Relaxed surfaces of Ti2Pd2In (P4/mbm)

Miller indices refer to the conventional cell with roughly a = 7.2 Å, c = 3.2 Å. A slab's termination, or an adsorbate's site, needn't be the most stable one. Unless it was free, the lattice is the bulk crystal's, which may come from another functional.

A (201) slab (10 In, 20 Pd and 20 Ti atoms, net moment 5.3 μB), relaxed in r2SCAN:
50
Lattice="7.3433 0 0 0 9.6637 0 0 0 25.4874" pbc="T T F"
Pd 4.627 3.975 7.561
Pd 6.388 8.807 7.561
Ti 4.753 1.27 7.802
Ti 6.262 6.101 7.802
In 7.262 3.124 7.892
In 3.752 7.956 7.892
Ti 1.4 0.203 8.476
Pd 2.544 2.447 8.525
Ti 2.271 5.035 8.476
Pd 1.128 7.279 8.525
Pd 6.46 1.038 9.704
Pd 4.555 5.87 9.704
Ti 4.751 3.132 9.966
Ti 6.264 7.964 9.966
In 3.726 0.277 10.399
In 7.289 5.108 10.399
Ti 1.273 2.27 10.782
Ti 2.398 7.101 10.782
Pd 2.672 4.451 11.012
Pd 1 9.283 11.012
Pd 6.391 3.014 12.085
Pd 4.624 7.846 12.085
Ti 6.118 0.356 12.306
Ti 4.897 5.187 12.306
In 3.672 2.315 12.744
In 0 7.146 12.744
Ti 1.226 4.274 13.181
Ti 2.446 9.105 13.181
Pd 0.952 1.615 13.402
Pd 2.72 6.447 13.402
Pd 4.672 0.178 14.476
Pd 6.343 5.01 14.476
Ti 6.07 2.359 14.705
Ti 4.945 7.191 14.705
In 3.617 4.353 15.088
In 0.054 9.184 15.088
Ti 2.592 1.497 15.522
Ti 1.08 6.329 15.522
Pd 0.883 3.591 15.783
Pd 2.788 8.423 15.783
Pd 4.8 2.182 16.962
Ti 5.943 4.426 17.011
Pd 6.215 7.013 16.962
Ti 5.072 9.257 17.011
In 0.081 1.505 17.596
In 3.591 6.336 17.596
Ti 2.59 3.359 17.685
Ti 1.081 8.191 17.685
Pd 2.716 0.654 17.926
Pd 0.955 5.486 17.926

A (100) slab (8 In, 16 Pd and 16 Ti atoms, net moment 1.2 μB), relaxed in r2SCAN:
40
Lattice="3.141 0 0 0 14.6865 0 0 0 29.3865" pbc="T T F"
In 1.57 10.707 7.507
Pd 1.57 6.331 8.033
Pd 1.57 13.575 8.049
Ti 0 0.878 8.827
Ti 0 8.323 8.819
Pd 1.57 2.751 9.825
Ti 0 5.126 9.766
Ti 0 12.349 9.768
Pd 1.57 9.983 10.175
In 1.57 7.347 11.141
In 1.57 14.647 11.1
Pd 1.57 4.62 11.856
Ti 0 2.431 12.043
Pd 1.57 11.982 11.99
Ti 0 9.864 12.356
Ti 0 6.049 13.483
Ti 0 13.414 13.539
Pd 1.57 0.945 13.698
Pd 1.57 8.31 13.77
In 1.57 3.642 14.592
In 1.57 11.045 14.795
Pd 1.57 6.376 15.616
Pd 1.57 13.741 15.689
Ti 0 1.273 15.848
Ti 0 8.638 15.903
Ti 0 4.822 17.03
Ti 0 12.256 17.344
Pd 1.57 2.705 17.397
Pd 1.57 10.066 17.53
In 1.57 7.34 18.246
In 1.57 0.039 18.286
Pd 1.57 4.704 19.211
Ti 0 2.338 19.619
Ti 0 9.56 19.621
Pd 1.57 11.936 19.562
Ti 0 6.364 20.567
Ti 0 13.809 20.56
Pd 1.57 1.111 21.337
Pd 1.57 8.355 21.354
In 1.57 3.979 21.88

A (210) slab (16 In, 32 Pd and 32 Ti atoms, net moment 7.8 μB), relaxed in r2SCAN:
80
Lattice="3.141 0 0 0 32.8401 0 0 0 27.836" pbc="T T F"
Pd 1.57 24.361 7.463
In 1.57 31.232 7.503
Pd 1.57 7.736 7.568
Pd 1.57 11.482 7.73
Pd 1.57 28.348 7.793
Ti 0 26.113 8.592
Ti 0 9.497 8.651
In 1.57 19.925 8.797
Ti 0 17.261 8.913
Ti 0 0.648 8.965
In 1.57 3.365 8.976
Ti 0 22.785 8.961
Ti 0 6.215 9.11
Ti 0 13.007 9.516
Ti 0 29.517 9.608
Pd 1.57 15.14 9.855
Pd 1.57 10.924 10.297
Pd 1.57 27.444 10.299
Pd 1.57 31.587 10.271
In 1.57 24.639 10.709
In 1.57 8.113 10.804
Pd 1.57 17.731 10.918
Pd 1.57 21.822 10.924
Pd 1.57 1.316 11.103
Pd 1.57 5.308 11.101
Ti 0 19.72 11.648
Ti 0 3.248 11.886
Ti 0 15.761 11.983
In 1.57 13.138 12.131
Ti 0 10.392 12.283
Ti 0 26.888 12.3
In 1.57 29.597 12.3
Ti 0 32.346 12.328
Ti 0 22.957 12.848
Ti 0 6.497 12.984
Pd 1.57 20.895 13.481
Pd 1.57 24.99 13.487
Pd 1.57 8.543 13.561
Pd 1.57 4.479 13.715
In 1.57 18.042 13.791
In 1.57 1.662 14.045
Pd 1.57 15.225 14.121
Pd 1.57 11.162 14.275
Pd 1.57 27.555 14.349
Pd 1.57 31.649 14.355
Ti 0 13.207 14.852
Ti 0 29.587 14.988
Ti 0 20.198 15.508
In 1.57 22.947 15.536
Ti 0 25.656 15.536
Ti 0 9.312 15.553
In 1.57 6.566 15.705
Ti 0 3.943 15.853
Ti 0 16.456 15.951
Ti 0 32.824 16.188
Pd 1.57 14.396 16.735
Pd 1.57 18.388 16.733
Pd 1.57 1.973 16.918
Pd 1.57 30.722 16.912
In 1.57 11.591 17.032
In 1.57 27.905 17.127
Pd 1.57 8.78 17.539
Pd 1.57 25.1 17.537
Pd 1.57 20.957 17.565
Pd 1.57 4.564 17.981
Ti 0 23.027 18.228
Ti 0 6.697 18.32
Ti 0 13.489 18.726
Ti 0 2.443 18.923
In 1.57 16.339 18.86
Ti 0 19.056 18.871
Ti 0 29.759 18.875
In 1.57 32.619 19.039
Ti 0 10.207 19.185
Ti 0 26.431 19.244
Pd 1.57 24.196 20.043
Pd 1.57 8.222 20.106
Pd 1.57 11.969 20.268
In 1.57 21.312 20.333
Pd 1.57 28.183 20.373

A (211) slab (10 In, 20 Pd and 20 Ti atoms, net moment 3.9 μB), relaxed in r2SCAN with the first 17 atoms held:
50
Lattice="7.9868 0 0 -2.4705 9.3425 0 0 0 25.2943" pbc="T T F"
In 4.899 4.463 11.135
Ti 6.646 1.949 11.89
Pd 1.165 6.338 11.975
Pd 4.541 8.617 12.019
In 1.523 0.685 12.27
Ti 2.035 3.796 12.274
Ti -1.46 6.916 12.265
Pd 4.022 2.095 12.52
Pd -0.589 4.374 12.564
Ti 1.916 8.763 12.649
In 3.663 6.249 13.405
Ti 5.411 3.735 14.16
Pd -0.07 8.123 14.245
Pd 5.776 1.06 14.289
In 0.288 2.47 14.539
Ti 0.8 5.582 14.544
Ti 5.292 8.701 14.535
Pd 3.539 2.902 7.527
Pd -0.933 5.191 7.573
In 1.58 6.559 7.584
Ti -1.148 7.846 7.573
Ti 1.004 3.534 7.815
Ti 4.148 0.251 7.86
Pd 1.607 1.001 8.027
Pd 3.969 7.981 8.085
Ti 4.445 5.248 8.219
In 6.172 2.572 8.569
Ti 7.912 0.167 9.713
Pd 2.344 4.671 9.713
Pd 5.791 6.899 9.787
Ti 3.228 2.043 9.921
Ti -0.307 5.131 10.02
In 0.319 8.266 10.089
Pd 5.287 0.337 10.215
Pd 0.601 2.659 10.265
Ti 3.201 7.02 10.395
Pd 2.804 3.871 14.732
Ti 3.099 1.221 14.888
Pd 6.194 6.143 14.87
In 2.433 8.054 15.779
Ti 4.072 5.548 16.291
Pd 1.137 0.543 16.589
Pd 4.553 2.953 16.603
Ti 6.551 1.195 16.695
Ti -0.377 7.467 16.725
In -1.006 4.286 16.923
Ti 1.883 2.947 16.981
Pd 1.455 5.616 16.977
Pd 4.967 7.861 16.971
In 3.684 0.615 17.782

A (310) slab (10 In, 20 Pd and 20 Ti atoms, net moment 4.3 μB), relaxed in r2SCAN:
50
Lattice="3.141 0 0 0 23.2215 0 0 0 25.1041" pbc="T T F"
Pd 1.57 21.023 7.129
Pd 1.57 7.342 7.611
Ti 0 13.789 7.614
In 1.57 4.479 7.815
Ti 0 9.478 7.847
In 1.57 16.443 7.852
Pd 1.57 1.617 7.951
Pd 1.57 11.543 8.335
Ti 0 19.306 8.435
Ti 0 22.572 8.507
Ti 0 6.755 9.622
Pd 1.57 14 9.663
Ti 0 2.581 9.882
Pd 1.57 18.056 10.205
In 1.57 9.328 10.279
Pd 1.57 0.455 10.368
In 1.57 20.889 10.449
Ti 0 11.979 10.508
Pd 1.57 4.598 10.616
Ti 0 15.872 10.658
Pd 1.57 7.01 11.843
Ti 0 18.948 12.22
Ti 0 22.892 12.37
Pd 1.57 11.073 12.48
In 1.57 2.322 12.552
In 1.57 13.933 12.552
Pd 1.57 16.793 12.624
Ti 0 4.974 12.734
Ti 0 8.918 12.884
Pd 1.57 20.856 13.261
Ti 0 11.994 14.446
Pd 1.57 0.046 14.488
Ti 0 15.887 14.596
Pd 1.57 4.189 14.736
In 1.57 6.977 14.655
In 1.57 18.537 14.825
Pd 1.57 9.81 14.899
Ti 0 2.064 15.222
Pd 1.57 13.865 15.441
Ti 0 21.111 15.482
Ti 0 5.294 16.597
Ti 0 8.56 16.669
Pd 1.57 16.323 16.769
Pd 1.57 3.027 17.153
In 1.57 0.165 17.289
In 1.57 11.423 17.252
Ti 0 18.387 17.257
Ti 0 14.077 17.49
Pd 1.57 20.524 17.494
Pd 1.57 6.842 17.976

A (111) slab (16 In, 32 Pd and 32 Ti atoms, net moment 7.9 μB), relaxed in r2SCAN:
80
Lattice="7.9868 0 0 -2.4705 15.7814 0 0 0 25.4501" pbc="T T F"
Pd 1.298 11.023 7.242
Pd -0.661 9.01 7.55
Pd 5.713 5.282 7.854
Ti -1.14 11.645 8.007
Ti -0.326 3.656 8.119
Pd 4.662 13.161 8.269
In 3.814 10.441 8.524
In 4.855 2.573 8.572
In 0.398 6.59 8.562
In -0.884 14.545 8.57
Ti 1.913 12.89 8.811
Ti 6.81 0.007 8.869
Ti 3.294 5.217 8.897
Ti 5.447 7.688 8.852
Pd 1.68 15.624 8.994
Pd 2.835 7.885 9.347
Ti 0.969 9.737 9.44
Ti 2.162 1.512 9.716
Pd 6.269 9.959 9.852
Pd 1.212 4.181 10.033
Pd 7.346 2.154 10.124
Ti 6.414 4.768 10.331
Pd -0.153 12.199 10.297
Ti 5.188 12.325 10.562
Pd 3.303 14.247 10.692
Pd 4.479 6.449 10.963
Ti 5.202 1.105 11.221
Ti 0.632 14.475 11.212
In -0.886 7.651 11.334
In 3.678 3.667 11.387
Ti 1.943 6.407 11.36
Ti 4.256 9.085 11.379
In 2.431 11.553 11.389
In -2.161 15.503 11.393
Pd 1.551 8.952 11.985
Ti -0.655 10.52 12.217
Pd 2.69 1.124 12.27
Ti 0.73 2.729 12.282
Pd -0.004 5.187 12.463
Pd 6.129 3.18 12.693
Pd -1.273 13.166 12.757
Pd 4.86 11.159 12.988
Ti 5.511 5.826 13.233
Ti 4.126 13.617 13.168
Pd 2.166 15.222 13.18
Pd 3.306 7.395 13.465
In 7.017 0.843 14.057
In 2.426 4.793 14.062
Ti 0.601 7.261 14.071
In 5.742 8.695 14.116
Ti 2.913 9.939 14.09
In 1.179 12.679 14.063
Ti 4.225 1.871 14.238
Ti -0.346 15.241 14.229
Pd 0.377 9.897 14.487
Pd 1.553 2.1 14.758
Ti -0.332 4.021 14.888
Ti -1.557 11.578 15.119
Pd 5.01 4.147 15.153
Pd 5.497 14.192 15.326
Pd 3.644 12.165 15.417
Pd 6.574 6.388 15.598
Ti 2.694 14.834 15.734
Ti 3.887 6.609 16.01
Pd 2.021 8.462 16.103
Pd 3.176 0.722 16.456
Ti 0.517 0.558 16.581
Ti 2.943 3.456 16.639
Ti -0.591 8.658 16.598
Ti 1.562 11.13 16.553
In 5.74 1.801 16.88
In 1.042 5.906 16.926
In 4.458 9.756 16.888
In 0.001 13.773 16.878
Pd 0.194 3.185 17.181
Ti 5.183 12.69 17.331
Ti 5.996 4.701 17.443
Pd -0.856 11.064 17.596
Pd 5.517 7.336 17.9
Pd 3.558 5.323 18.208
